Relaxed structures from a DFT study of W on S's site in free-standing monolayer 2H-WS2

They can include metastable forms and reference structures, such as a clean host or a free molecule. Learned potentials proposed many of the starting structures, and made any amorphous part.

A slab (S71W37, net moment 2 μB), relaxed in HSE06:
108
Lattice="18.9535 0 0 -9.4768 16.4142 0 0 0 19" pbc="T T F"
S -0.016 1.816 7.745
S 3.218 1.785 7.802
S -1.599 4.589 7.834
S 1.573 4.628 7.806
S -7.879 15.47 7.833
S 6.328 1.829 7.906
S 9.478 1.826 7.927
S 12.632 1.826 7.919
S 15.771 1.811 7.857
S 4.737 4.561 7.901
S 7.894 4.56 7.929
S 11.047 4.558 7.928
S 14.199 4.559 7.901
S -3.173 7.304 7.896
S -0.005 7.336 7.875
S 3.167 7.298 7.912
S 6.315 7.294 7.931
S 9.468 7.292 7.933
S 12.624 7.293 7.921
S -4.744 10.028 7.912
S -1.581 10.042 7.906
S 1.586 10.041 7.915
S 4.742 10.03 7.932
S 7.89 10.026 7.932
S 11.048 10.024 7.922
S -6.318 12.75 7.896
S -3.149 12.758 7.904
S 0.007 12.769 7.917
S 3.161 12.765 7.925
S 6.32 12.764 7.923
S 9.467 12.756 7.904
S -4.703 15.476 7.871
S -1.565 15.501 7.911
S 1.58 15.503 7.923
S 4.725 15.494 7.907
S 7.875 15.492 7.859
W 1.568 2.726 9.268
W 0.021 0.036 9.358
W 15.801 0.007 9.433
W -1.543 2.735 9.359
W 4.717 2.725 9.438
W -0.02 5.483 9.393
W 3.136 5.453 9.443
W 15.793 5.468 9.438
W -7.9 13.68 9.439
W -4.736 13.671 9.449
W -6.314 16.391 9.388
W 9.478 0 9.48
W 12.64 0.002 9.476
W 7.891 2.733 9.482
W 11.059 2.735 9.486
W 14.231 2.736 9.455
W 6.305 5.464 9.481
W 9.471 5.468 9.49
W 12.634 5.469 9.476
W -1.585 8.211 9.452
W 1.575 8.207 9.459
W 4.732 8.202 9.487
W 7.891 8.204 9.493
W 11.051 8.205 9.485
W 14.212 8.205 9.47
W -3.161 10.941 9.467
W 0 10.943 9.472
W 3.159 10.943 9.484
W 6.319 10.947 9.49
W 9.473 10.945 9.479
W 12.633 10.942 9.47
W -1.578 13.677 9.47
W 1.582 13.679 9.481
W 4.742 13.682 9.478
W 7.907 13.697 9.46
W -3.158 16.41 9.454
S 3.049 1.786 10.939
S 1.485 4.471 10.946
S 6.285 1.817 11.016
S 9.474 1.822 11.041
S 12.661 1.827 11.031
S 15.881 1.828 10.981
S -1.545 4.515 10.959
S 4.702 4.536 11.012
S 7.883 4.553 11.043
S 11.06 4.558 11.043
S 14.233 4.555 11.016
S -3.152 7.28 11.012
S -0.01 7.277 10.992
S 3.135 7.266 11.021
S 6.306 7.285 11.045
S 9.474 7.293 11.048
S 12.64 7.292 11.036
S -4.739 10.03 11.028
S -1.583 10.024 11.023
S 1.574 10.022 11.031
S 4.735 10.029 11.045
S 7.898 10.036 11.046
S 11.056 10.036 11.037
S -6.325 12.781 11.011
S -3.165 12.767 11.021
S -0.003 12.765 11.033
S 3.163 12.77 11.04
S 6.334 12.789 11.034
S 9.484 12.788 11.019
S -4.756 15.503 10.988
S -1.589 15.502 11.027
S 1.584 15.505 11.038
S 4.76 15.517 11.02
S -7.912 15.557 10.959
S 7.945 15.587 10.984
W 0.201 1.929 11.255

A slab (S71W37, net moment 2 μB), relaxed in HSE06:
108
Lattice="18.9535 0 0 -9.4768 16.4142 0 0 0 19" pbc="T T F"
S 0.004 1.827 7.744
S 3.18 1.821 7.846
S 15.738 1.802 7.816
S -1.577 4.599 7.835
S 1.586 4.579 7.848
S -7.858 15.483 7.83
S 7.846 15.464 7.813
S 6.323 1.825 7.902
S 9.471 1.825 7.915
S 12.616 1.828 7.896
S 4.747 4.565 7.896
S 7.901 4.563 7.92
S 11.054 4.564 7.923
S 14.211 4.565 7.903
S -3.169 7.29 7.922
S -0.003 7.316 7.891
S 3.162 7.298 7.904
S 6.322 7.298 7.921
S 9.48 7.297 7.932
S 12.634 7.297 7.933
S -4.747 10.026 7.935
S -1.591 10.029 7.921
S 1.573 10.031 7.912
S 4.736 10.025 7.916
S 7.9 10.028 7.924
S 11.056 10.029 7.933
S 6.311 12.748 7.897
S -6.327 12.76 7.921
S -3.166 12.756 7.92
S -0.013 12.758 7.914
S 3.142 12.751 7.903
S 9.479 12.761 7.903
S -4.719 15.488 7.889
S -1.582 15.496 7.91
S 1.558 15.495 7.902
S 4.691 15.475 7.865
W 18.933 0.021 9.306
W 17.383 2.705 9.314
W 3.163 0.011 9.411
W 1.544 2.713 9.366
W 4.727 2.737 9.442
W 14.218 2.727 9.436
W 0.011 5.467 9.415
W 3.154 5.46 9.443
W 4.728 13.671 9.447
W 7.891 13.687 9.436
W 3.146 16.409 9.446
W 6.295 16.402 9.383
W 6.314 0 9.46
W 7.891 2.735 9.472
W 11.053 2.733 9.472
W -3.143 5.446 9.455
W 6.315 5.47 9.472
W 9.476 5.471 9.485
W 12.64 5.466 9.48
W -1.581 8.199 9.471
W 1.577 8.202 9.462
W 4.734 8.202 9.474
W 7.896 8.208 9.485
W 11.056 8.207 9.493
W 14.216 8.199 9.491
W -3.165 10.939 9.486
W -0.006 10.937 9.475
W 3.153 10.937 9.47
W 6.314 10.942 9.473
W 12.629 10.948 9.491
W 9.474 10.95 9.481
W -7.911 13.705 9.454
W -4.746 13.681 9.469
W -1.587 13.675 9.474
W 1.57 13.673 9.465
W -0.008 16.412 9.469
S 15.863 1.792 10.946
S 7.905 15.583 10.945
S 3.09 1.824 10.968
S 6.294 1.825 11.017
S 9.472 1.82 11.03
S 12.651 1.815 11.01
S -1.505 4.464 10.969
S 1.545 4.497 10.97
S 4.721 4.549 11.012
S 14.235 4.534 11.016
S 7.889 4.555 11.035
S 11.06 4.551 11.038
S -3.144 7.262 11.03
S 0.003 7.268 11.007
S 3.148 7.273 11.018
S 6.31 7.29 11.036
S 9.473 7.293 11.047
S 12.639 7.285 11.047
S -4.742 10.029 11.047
S -1.581 10.02 11.036
S 1.576 10.021 11.028
S 4.733 10.029 11.031
S 7.892 10.039 11.038
S 11.049 10.039 11.047
S -6.339 12.796 11.029
S -3.169 12.771 11.035
S -0.005 12.764 11.03
S 3.157 12.767 11.02
S 6.318 12.786 11.01
S 9.465 12.798 11.016
S -4.759 15.519 11.005
S -1.59 15.504 11.027
S 1.578 15.501 11.019
S 4.742 15.505 10.982
S -7.941 15.617 10.965
W -0.149 1.717 11.256

A slab (S71W37, charge -1, net moment 3 μB), relaxed in HSE06:
108
Lattice="18.9535 0 0 -9.4768 16.4142 0 0 0 19" pbc="T T F"
S -0.001 1.825 7.736
S 3.189 1.809 7.771
S 6.326 1.824 7.832
S 9.475 1.824 7.846
S 12.624 1.825 7.832
S 15.761 1.81 7.772
S -1.584 4.596 7.772
S 1.581 4.596 7.772
S 4.742 4.564 7.825
S 7.898 4.561 7.846
S 11.052 4.561 7.846
S 14.207 4.564 7.826
S -3.165 7.305 7.832
S -0.002 7.321 7.817
S 3.161 7.304 7.833
S 6.317 7.298 7.847
S 12.632 7.298 7.846
S -4.74 10.032 7.846
S -1.582 10.039 7.841
S 1.579 10.039 7.841
S 4.736 10.032 7.847
S 7.894 10.03 7.847
S 11.055 10.03 7.846
S -6.314 12.759 7.832
S -3.154 12.763 7.84
S -0.001 12.767 7.845
S 3.152 12.763 7.841
S 6.311 12.76 7.833
S 9.475 12.761 7.825
S -7.87 15.483 7.771
S -4.718 15.491 7.816
S -1.574 15.5 7.84
S 1.572 15.5 7.841
S 4.715 15.491 7.817
S 7.867 15.483 7.772
S 9.475 7.296 7.851
W -0.001 0.007 9.291
W 3.16 -0.001 9.345
W 15.79 0 9.345
W -1.576 2.734 9.291
W 1.573 2.733 9.292
W -0.002 5.476 9.345
W 6.318 -0.001 9.389
W 9.475 -0.001 9.402
W 12.633 0 9.389
W 4.73 2.733 9.37
W 7.893 2.735 9.401
W 11.057 2.735 9.401
W 14.22 2.733 9.371
W -3.154 5.469 9.371
W 3.15 5.468 9.372
W 6.313 5.47 9.398
W 9.475 5.471 9.407
W 12.637 5.471 9.398
W -4.737 8.207 9.402
W -1.581 8.21 9.389
W 1.577 8.21 9.39
W 4.734 8.207 9.402
W 7.894 8.209 9.407
W 11.055 8.209 9.407
W -6.319 10.947 9.401
W -3.159 10.944 9.402
W -0.002 10.944 9.402
W 3.156 10.944 9.403
W 6.315 10.947 9.402
W 9.475 10.948 9.398
W -7.899 13.687 9.37
W -4.738 13.679 9.389
W -1.58 13.679 9.401
W 1.577 13.679 9.402
W 4.735 13.679 9.389
W 7.896 13.688 9.371
S 3.086 1.82 10.898
S 6.296 1.824 10.946
S 12.654 1.824 10.946
S 15.866 1.821 10.897
S -1.541 4.5 10.898
S 1.537 4.5 10.899
S 4.718 4.549 10.937
S 14.231 4.55 10.938
S -3.15 7.279 10.946
S -0.002 7.278 10.932
S 3.146 7.279 10.947
S -6.329 12.786 10.946
S 6.326 12.786 10.947
S 9.476 12.789 10.937
S -4.755 15.512 10.932
S 4.753 15.513 10.932
S -7.931 15.568 10.898
S 7.928 15.569 10.898
S 9.475 1.824 10.96
S 7.889 4.558 10.96
S 11.06 4.558 10.96
S 6.311 7.292 10.96
S 9.475 7.296 10.964
S 12.639 7.292 10.96
S -4.739 10.033 10.96
S -1.58 10.027 10.957
S 1.577 10.026 10.957
S 4.736 10.032 10.96
S 7.896 10.039 10.96
S 11.054 10.039 10.96
S -3.165 12.771 10.957
S -0.002 12.768 10.961
S 3.162 12.771 10.957
S -1.586 15.505 10.957
S 1.583 15.505 10.957
W -0.001 1.824 11.264

A slab (S71W37, charge +2), relaxed in rev-vdW-DF2:
108
Lattice="19.0394 0 0 -9.5197 16.4886 0 0 0 19" pbc="T T F"
S -0.008 1.828 7.798
S 15.786 1.79 7.895
S -1.572 4.695 7.869
S -7.826 15.528 7.869
S 7.857 15.525 7.895
S 6.336 1.844 8.038
S 9.51 1.84 8.045
S 12.676 1.844 8.023
S 3.147 1.851 8.005
S 1.59 4.548 8.005
S 4.751 4.575 8.042
S 7.918 4.578 8.048
S 11.086 4.578 8.03
S 14.254 4.584 7.979
S 3.178 7.313 8.037
S 6.337 7.316 8.048
S 9.504 7.319 8.034
S 12.678 7.329 8.011
S -3.184 7.354 7.986
S 0.019 7.37 7.991
S -4.758 10.077 8.005
S -1.577 10.093 8.01
S 1.602 10.086 8.031
S 4.761 10.064 8.044
S 7.921 10.06 8.03
S 11.1 10.063 8.011
S -6.33 12.803 7.986
S -3.154 12.825 8.01
S 0.014 12.833 8.031
S 3.179 12.821 8.038
S 6.349 12.804 8.023
S 9.51 12.8 7.979
S -4.715 15.568 7.991
S -1.571 15.581 8.031
S 1.587 15.58 8.038
S 4.729 15.555 8.011
W 17.414 2.791 9.331
W 9.537 16.434 9.33
W 3.185 0.001 9.528
W 15.868 0.001 9.533
W 0.007 5.506 9.528
W 15.866 5.492 9.528
W 11.103 13.743 9.528
W 6.35 0.003 9.599
W 9.524 0.007 9.618
W 12.702 0.011 9.604
W 1.458 2.674 9.568
W 4.726 2.742 9.606
W 7.92 2.749 9.624
W 11.104 2.754 9.614
W 14.302 2.761 9.557
W 3.151 5.47 9.606
W 6.332 5.488 9.627
W 9.511 5.495 9.618
W 12.689 5.498 9.586
W -1.587 8.249 9.57
W 1.591 8.246 9.599
W 4.754 8.233 9.623
W 7.927 8.238 9.617
W 11.099 8.24 9.597
W 14.275 8.245 9.58
W -3.172 10.993 9.586
W 0.006 10.996 9.601
W 3.182 10.992 9.617
W 6.351 10.988 9.614
W 9.519 10.989 9.586
W 12.691 10.989 9.579
W -4.756 13.738 9.57
W -1.581 13.744 9.601
W 1.597 13.746 9.614
W 4.774 13.743 9.604
W 7.955 13.754 9.556
S 3.082 1.795 11.142
S 15.971 1.822 11.144
S -1.55 4.525 11.052
S 1.509 4.519 11.142
S 14.303 4.588 11.135
S -3.167 7.306 11.134
S -0.011 7.314 11.14
S -6.363 12.841 11.134
S 9.539 12.841 11.135
S -7.962 15.632 11.052
S -4.778 15.57 11.14
S 7.976 15.668 11.144
W -0.559 1.51 11.189
S 6.316 1.826 11.187
S 9.519 1.837 11.196
S 12.73 1.852 11.167
S 4.728 4.562 11.193
S 7.925 4.578 11.202
S 11.115 4.588 11.185
S 3.153 7.305 11.186
S 6.34 7.322 11.202
S 9.522 7.33 11.19
S 12.698 7.328 11.164
S -4.762 10.075 11.158
S -1.591 10.07 11.163
S 1.585 10.073 11.183
S 4.764 10.073 11.195
S 7.944 10.08 11.184
S 11.109 10.081 11.164
S -3.181 12.824 11.163
S 0.002 12.826 11.182
S 3.188 12.831 11.188
S 6.382 12.846 11.167
S -1.59 15.573 11.184
S 1.6 15.582 11.189
S 4.786 15.588 11.159

A slab (S161W82, charge +2), relaxed in r2SCAN+rVV10:
243
Lattice="28.5298 0 0 -14.2649 24.7075 0 0 0 19" pbc="T T F"
S -0.009 1.825 7.781
S 25.279 1.789 7.891
S -1.572 4.695 7.862
S -12.57 23.744 7.862
S 12.604 23.743 7.891
S 3.15 1.848 7.997
S 6.335 1.842 8.05
S 22.171 1.842 8.031
S 1.591 4.549 7.997
S 20.584 4.578 8.045
S 23.746 4.584 7.983
S 3.178 7.311 8.05
S 22.172 7.333 8.03
S -3.185 7.354 7.996
S 0.017 7.369 7.997
S -4.763 10.082 8.037
S -1.583 10.091 8.031
S -9.5 18.287 8.037
S 12.671 18.283 8.045
S 15.851 18.28 8.03
S -11.073 21.018 7.996
S -7.902 21.037 8.031
S 11.096 21.025 8.031
S 14.258 21.018 7.983
S -9.46 23.783 7.997
S 9.474 23.772 8.017
S 9.508 1.838 8.079
S 12.677 1.835 8.09
S 15.845 1.834 8.087
S 19.01 1.834 8.07
S 4.753 4.574 8.052
S 7.92 4.578 8.08
S 11.088 4.577 8.092
S 14.256 4.577 8.09
S 17.421 4.577 8.076
S 6.34 7.315 8.08
S 9.504 7.318 8.093
S 12.671 7.318 8.093
S 15.837 7.319 8.082
S 19.004 7.323 8.061
S 1.599 10.082 8.052
S 4.76 10.061 8.079
S 7.923 10.059 8.092
S 11.088 10.059 8.093
S 14.255 10.06 8.084
S 17.424 10.064 8.071
S 20.594 10.071 8.054
S -6.343 12.816 8.055
S -3.168 12.823 8.054
S 0.009 12.823 8.062
S 3.179 12.816 8.078
S 6.343 12.806 8.09
S 9.506 12.803 8.09
S 12.672 12.801 8.082
S 15.842 12.803 8.071
S 19.014 12.808 8.061
S 11.089 15.544 8.076
S 14.259 15.541 8.061
S 17.434 15.545 8.054
S -7.922 15.552 8.055
S -4.749 15.56 8.061
S -1.577 15.564 8.07
S 1.594 15.562 8.08
S 4.761 15.557 8.088
S 7.925 15.55 8.087
S -6.328 18.298 8.054
S -3.16 18.305 8.07
S 0.009 18.307 8.081
S 3.177 18.305 8.087
S 6.343 18.299 8.084
S 9.508 18.291 8.07
S -4.74 21.049 8.062
S 4.758 21.049 8.082
S 7.922 21.039 8.064
S -1.575 21.052 8.08
S 1.591 21.052 8.087
S -6.32 23.797 8.052
S -3.161 23.798 8.078
S 0.003 23.798 8.088
S 3.169 23.797 8.084
S 6.331 23.794 8.064
W 26.909 2.792 9.304
W 14.287 24.653 9.304
W 3.18 0.001 9.51
W 25.36 0 9.517
W 1.453 2.669 9.535
W 23.802 2.76 9.544
W -3.169 5.488 9.516
W 0.006 5.499 9.51
W -12.682 21.965 9.516
W 12.706 21.978 9.544
W 6.34 0.001 9.597
W 9.508 0.003 9.634
W 12.68 0.004 9.649
W 19.027 0.008 9.637
W 22.202 0.011 9.602
W 4.718 2.738 9.596
W 7.908 2.744 9.634
W 17.436 2.75 9.643
W 20.61 2.753 9.616
W 3.145 5.462 9.596
W 6.323 5.481 9.636
W 15.846 5.492 9.647
W 19.018 5.494 9.625
W 22.19 5.495 9.584
W -4.758 8.239 9.585
W -1.587 8.241 9.568
W 1.586 8.235 9.597
W 4.745 8.222 9.634
W 17.43 8.236 9.636
W 20.6 8.237 9.612
W -6.343 10.982 9.612
W -3.171 10.983 9.604
W 0.001 10.982 9.611
W 3.171 10.978 9.634
W 15.845 10.979 9.64
W 19.016 10.98 9.626
W -4.756 13.727 9.62
W -1.583 13.728 9.625
W 1.589 13.727 9.637
W 4.758 13.725 9.649
W 11.094 13.722 9.647
W 14.263 13.722 9.636
W 17.432 13.723 9.626
W 20.603 13.725 9.621
W -9.511 16.469 9.612
W -6.34 16.471 9.62
W -3.168 16.473 9.63
W 0.005 16.474 9.64
W 3.176 16.474 9.649
W 9.515 16.47 9.642
W 12.682 16.468 9.625
W 15.849 16.467 9.612
W -11.094 19.213 9.585
W -7.924 19.215 9.604
W -4.753 19.218 9.625
W -1.581 19.22 9.64
W 1.592 19.221 9.649
W 4.764 19.221 9.648
W 7.936 19.219 9.637
W 11.104 19.217 9.616
W 14.269 19.215 9.584
W -9.507 21.958 9.568
W -6.339 21.963 9.611
W -3.168 21.965 9.637
W 0.005 21.967 9.649
W 3.178 21.968 9.648
W 6.352 21.969 9.633
W 9.525 21.967 9.602
W 15.853 0.005 9.65
W 11.087 2.746 9.651
W 14.262 2.748 9.653
W 9.499 5.487 9.653
W 12.673 5.49 9.656
W 7.916 8.228 9.653
W 11.088 8.232 9.658
W 14.259 8.234 9.651
W 6.337 10.974 9.651
W 9.506 10.976 9.656
W 12.676 10.977 9.651
W 7.926 13.722 9.653
W 6.346 16.472 9.65
S -1.544 4.514 11.018
S -12.713 23.858 11.018
S 3.064 1.793 11.108
S 25.476 1.82 11.112
S 22.239 1.853 11.148
S 1.5 4.502 11.108
S 23.806 4.582 11.111
S -3.161 7.292 11.116
S -0.013 7.297 11.118
S -11.115 21.069 11.116
S 11.139 21.078 11.148
S 14.287 21.071 11.111
S -9.537 23.793 11.118
S 9.543 23.812 11.139
S 12.729 23.898 11.112
W -0.569 1.502 11.152
S 6.296 1.82 11.172
S 9.49 1.827 11.203
S 12.674 1.832 11.215
S 15.855 1.836 11.212
S 19.038 1.841 11.195
S 4.711 4.55 11.176
S 7.902 4.565 11.205
S 11.084 4.573 11.217
S 14.264 4.578 11.216
S 17.443 4.582 11.202
S 20.624 4.585 11.172
S 3.139 7.288 11.172
S 6.319 7.306 11.205
S 9.499 7.314 11.219
S 12.676 7.32 11.219
S 15.852 7.323 11.209
S 19.027 7.324 11.188
S 22.2 7.318 11.156
S -1.589 10.05 11.157
S -4.752 10.056 11.163
S 1.575 10.052 11.178
S 4.743 10.05 11.203
S 7.917 10.058 11.217
S 11.092 10.063 11.219
S 14.265 10.066 11.211
S 17.437 10.067 11.197
S 20.608 10.063 11.18
S -6.34 12.808 11.181
S -3.172 12.804 11.179
S -0.004 12.802 11.187
S 3.167 12.805 11.203
S 6.338 12.806 11.215
S 9.511 12.809 11.216
S 12.683 12.812 11.209
S 15.852 12.813 11.197
S 19.02 12.812 11.188
S -7.928 15.558 11.181
S -4.758 15.555 11.186
S -1.587 15.553 11.195
S 1.586 15.554 11.205
S 4.759 15.556 11.213
S 7.932 15.558 11.212
S 11.104 15.56 11.202
S 14.271 15.561 11.188
S 17.434 15.561 11.18
S -9.517 18.31 11.163
S -6.347 18.304 11.179
S -3.174 18.302 11.195
S 0.001 18.303 11.206
S 3.178 18.306 11.211
S 6.353 18.308 11.208
S 9.528 18.312 11.195
S 12.698 18.314 11.172
S 15.852 18.313 11.156
S -4.765 21.049 11.187
S -1.587 21.049 11.205
S -7.941 21.052 11.157
S 1.592 21.052 11.211
S 4.772 21.057 11.206
S 7.952 21.061 11.186
S -6.357 23.791 11.178
S -3.177 23.793 11.204
S 0.002 23.796 11.213
S 3.182 23.801 11.208
S 6.366 23.809 11.186

A slab (S71W37, charge +1, net moment 1 μB), relaxed in rev-vdW-DF2:
108
Lattice="19.0394 0 0 -9.5197 16.4886 0 0 0 19" pbc="T T F"
S -0.001 1.831 7.755
S 15.792 1.803 7.836
S -1.573 4.668 7.84
S -7.85 15.54 7.84
S 7.87 15.522 7.835
S 3.16 1.849 7.931
S 1.594 4.56 7.931
S 14.265 4.584 7.937
S -3.18 7.343 7.949
S 0.014 7.358 7.942
S -6.337 12.811 7.949
S 9.516 12.81 7.937
S 4.713 15.545 7.923
S -4.727 15.569 7.942
S 6.34 1.842 7.975
S 9.512 1.84 7.983
S 12.678 1.847 7.959
S 4.76 4.58 7.975
S 7.927 4.582 7.989
S 11.096 4.582 7.979
S 3.179 7.318 7.975
S 6.345 7.323 7.989
S 9.513 7.324 7.986
S 12.686 7.329 7.972
S -4.761 10.076 7.968
S -1.584 10.086 7.964
S 1.594 10.08 7.972
S 4.763 10.066 7.983
S 7.93 10.066 7.979
S 11.104 10.069 7.972
S -3.164 12.822 7.964
S 0.003 12.826 7.972
S 3.169 12.813 7.969
S 6.352 12.804 7.959
S -1.579 15.577 7.972
S 1.575 15.575 7.969
W 17.438 2.746 9.305
W 9.51 16.477 9.304
W 6.334 16.481 9.44
W 3.179 0.014 9.478
W 6.346 0.004 9.541
W 12.694 0.006 9.528
W 1.486 2.69 9.486
W 4.732 2.747 9.539
W 14.305 2.75 9.501
W -3.164 5.483 9.491
W 0.015 5.495 9.478
W 3.159 5.473 9.539
W 12.696 5.494 9.542
W -4.759 8.242 9.541
W -1.584 8.243 9.526
W 1.59 8.242 9.541
W -6.348 10.995 9.541
W -3.173 10.993 9.542
W 0.003 10.993 9.546
W 9.519 10.997 9.542
W -4.76 13.743 9.526
W -1.585 13.743 9.546
W 1.59 13.743 9.546
W 4.765 13.739 9.528
W -7.94 13.755 9.491
W 7.948 13.762 9.5
W 9.519 0.004 9.553
W 7.923 2.749 9.562
W 11.107 2.752 9.554
W 6.339 5.492 9.564
W 9.517 5.496 9.564
W 4.756 8.235 9.561
W 7.931 8.242 9.564
W 11.104 8.243 9.554
W 3.177 10.99 9.553
W 6.35 10.991 9.554
S -1.534 4.502 11.008
S -7.975 15.658 11.008
S 3.082 1.818 11.078
S 6.317 1.83 11.123
S 9.52 1.834 11.132
S 12.73 1.839 11.102
S 15.989 1.791 11.062
S 1.529 4.508 11.078
S 4.735 4.566 11.126
S 7.927 4.578 11.141
S 11.117 4.581 11.131
S 14.31 4.571 11.089
S -3.16 7.299 11.094
S -0.002 7.305 11.089
S 3.157 7.304 11.123
S 6.341 7.324 11.141
S 9.522 7.33 11.138
S 12.701 7.324 11.122
S -4.76 10.076 11.117
S -1.587 10.068 11.115
S 1.586 10.071 11.124
S 4.761 10.076 11.132
S 7.939 10.086 11.13
S 11.107 10.085 11.122
S -3.181 12.828 11.114
S 0.002 12.826 11.122
S 3.185 12.831 11.119
S -6.365 12.851 11.094
S 6.371 12.853 11.101
S 9.527 12.855 11.088
S -4.782 15.582 11.089
S -1.592 15.575 11.124
S 1.598 15.579 11.119
S 4.78 15.584 11.075
S 7.959 15.699 11.062
W -0.481 1.553 11.245
